Relaxed crystal structures

Ni2TiSi (P63/mmc), relaxed in r2SCAN:
{"group": "P6_3/mmc", "cell": {"a": 3.864, "c": 7.641}, "sites": [["Ni", "4f", "1/3", "2/3", 0.584], ["Ti", "2c", "1/3", "2/3", 0.25], ["Si", "2a", 0, 0, 0]]}

ZrNi3Si2 (C2/m), relaxed in r2SCAN:
{"group": "C2/m", "cell": {"a": 14.907, "b": 3.677, "c": 8.988, "beta": 108.43}, "sites": [["Zr", "2a", 0, 0, 0], ["Zr", "4i", 0.1533, 0, 0.6946], ["Ni", "2d", 0, 0.5, 0.5], ["Ni", "4i", 0.0425, 0, 0.3412], ["Ni", "4i", 0.2159, 0, 0.3922], ["Ni", "4i", 0.3196, 0, 0.031], ["Ni", "4i", 0.3789, 0, 0.8027], ["Si", "4i", 0.1999, 0, 0.1326], ["Si", "4i", 0.3618, 0, 0.5478], ["Si", "4i", 0.4642, 0, 0.2183]]}

HfNi3Si2 (C2/m), relaxed in r2SCAN:
{"group": "C2/m", "cell": {"a": 14.878, "b": 3.654, "c": 8.953, "beta": 108.56}, "sites": [["Hf", "2a", 0, 0, 0], ["Hf", "4i", 0.1536, 0, 0.6936], ["Ni", "2d", 0, 0.5, 0.5], ["Ni", "4i", 0.0417, 0, 0.3389], ["Ni", "4i", 0.2162, 0, 0.392], ["Ni", "4i", 0.3188, 0, 0.0313], ["Ni", "4i", 0.381, 0, 0.8053], ["Si", "4i", 0.1999, 0, 0.1333], ["Si", "4i", 0.3622, 0, 0.548], ["Si", "4i", 0.4625, 0, 0.2174]]}

Ni2HfSi (P63/mmc), relaxed in r2SCAN:
{"group": "P6_3/mmc", "cell": {"a": 3.933, "c": 8.043}, "sites": [["Ni", "4f", "1/3", "2/3", 0.5814], ["Hf", "2c", "1/3", "2/3", 0.25], ["Si", "2a", 0, 0, 0]]}

Ni2HfSi (Pnma), relaxed in r2SCAN:
{"group": "Pnma", "cell": {"a": 6.846, "b": 6.27, "c": 4.979}, "sites": [["Hf", "4c", 0.0453, 0.25, 0.1478], ["Ni", "8d", 0.1776, 0.0516, 0.5976], ["Si", "4c", 0.3888, 0.25, 0.8485]]}

Ni2HfSi (Pnma), relaxed in PBEsol:
{"group": "Pnma", "cell": {"a": 6.82, "b": 6.257, "c": 4.962}, "sites": [["Hf", "4c", 0.0448, 0.25, 0.147], ["Ni", "8d", 0.1785, 0.0514, 0.597], ["Si", "4c", 0.3896, 0.25, 0.8487]]}

Ni2TiSi (Pnma), relaxed in r2SCAN:
{"group": "Pnma", "cell": {"a": 6.681, "b": 6.229, "c": 4.767}, "sites": [["Ti", "4c", 0.048, 0.25, 0.1456], ["Ni", "8d", 0.1792, 0.0502, 0.5981], ["Si", "4c", 0.3919, 0.25, 0.8508]]}
